Relaxed structures from a DFT study of the gas-phase silylation MoH2Cp2 + SiH4 → MoH2(SiH3)Cp + CpH

They can include metastable forms and fragments. Learned potentials proposed many of the starting structures.

A free molecule (5 C, 10 H, 1 Mo and 1 Si atoms, triplet), relaxed in ωB97X-D3(BJ):
17
pbc="F F F"
Mo 0.462 0.057 0.169
C -1.501 -1.157 -0.29
H -1.537 -2.242 -0.198
C -1.795 -0.223 0.74
H -2.096 -0.464 1.758
C -1.625 1.087 0.204
H -1.778 2.023 0.741
C -1.242 0.96 -1.164
H -1.048 1.781 -1.853
C -1.16 -0.425 -1.467
H -0.889 -0.854 -2.432
H 1.514 1.143 -0.643
H 0.805 -0.354 1.8
Si 2.706 -0.001 0.785
H 3.323 -0.691 1.954
H 1.974 -1.134 -0.121
H 3.885 0.494 0.017

A free molecule (5 C, 10 H, 1 Mo and 1 Si atoms, singlet), relaxed in ωB97X-D3(BJ):
17
pbc="F F F"
Mo 0.38 0.365 0.359
C -1.195 -1.112 1.319
H -1.224 -1.338 2.386
C -0.393 -1.778 0.354
H 0.229 -2.654 0.538
C -0.607 -1.131 -0.916
H -0.218 -1.452 -1.88
C -1.539 -0.056 -0.694
H -1.951 0.605 -1.454
C -1.899 -0.06 0.686
H -2.581 0.635 1.172
H -0.162 1.871 0.963
H 2.168 -0.162 -0.039
Si 2.28 1.434 -0.403
H 2.782 1.68 -1.78
H 3.401 1.923 0.47
H 0.527 1.228 -1.082

The products' complex (10 C, 16 H, 1 Mo and 1 Si atoms, singlet), relaxed in ωB97X-D3(BJ):
28
pbc="F F F"
Mo 0.078 -0.239 -0.05
C 0.323 -2.008 1.436
H 0.501 -1.825 2.495
C 1.329 -2.156 0.43
H 2.405 -2.121 0.591
C 0.677 -2.35 -0.811
H 1.162 -2.516 -1.77
C -0.737 -2.314 -0.581
H -1.513 -2.46 -1.329
C -0.946 -2.13 0.818
H -1.911 -2.072 1.318
C 1.611 0.929 1.072
H 2.385 0.378 1.606
C 0.343 1.335 1.583
H 0.057 1.177 2.625
C -0.155 2.501 0.738
H 0.28 3.482 1.021
C 0.38 1.935 -0.57
H 0.194 2.408 -1.538
C 1.652 1.294 -0.303
H 2.483 1.158 -0.993
H 0.382 -0.205 -1.688
H -1.465 0.247 0.412
Si -1.716 0.611 -1.524
H -2.78 -0.428 -1.709
H -1.249 2.591 0.73
H -2.468 1.827 -1.086
H -1.303 0.952 -2.922
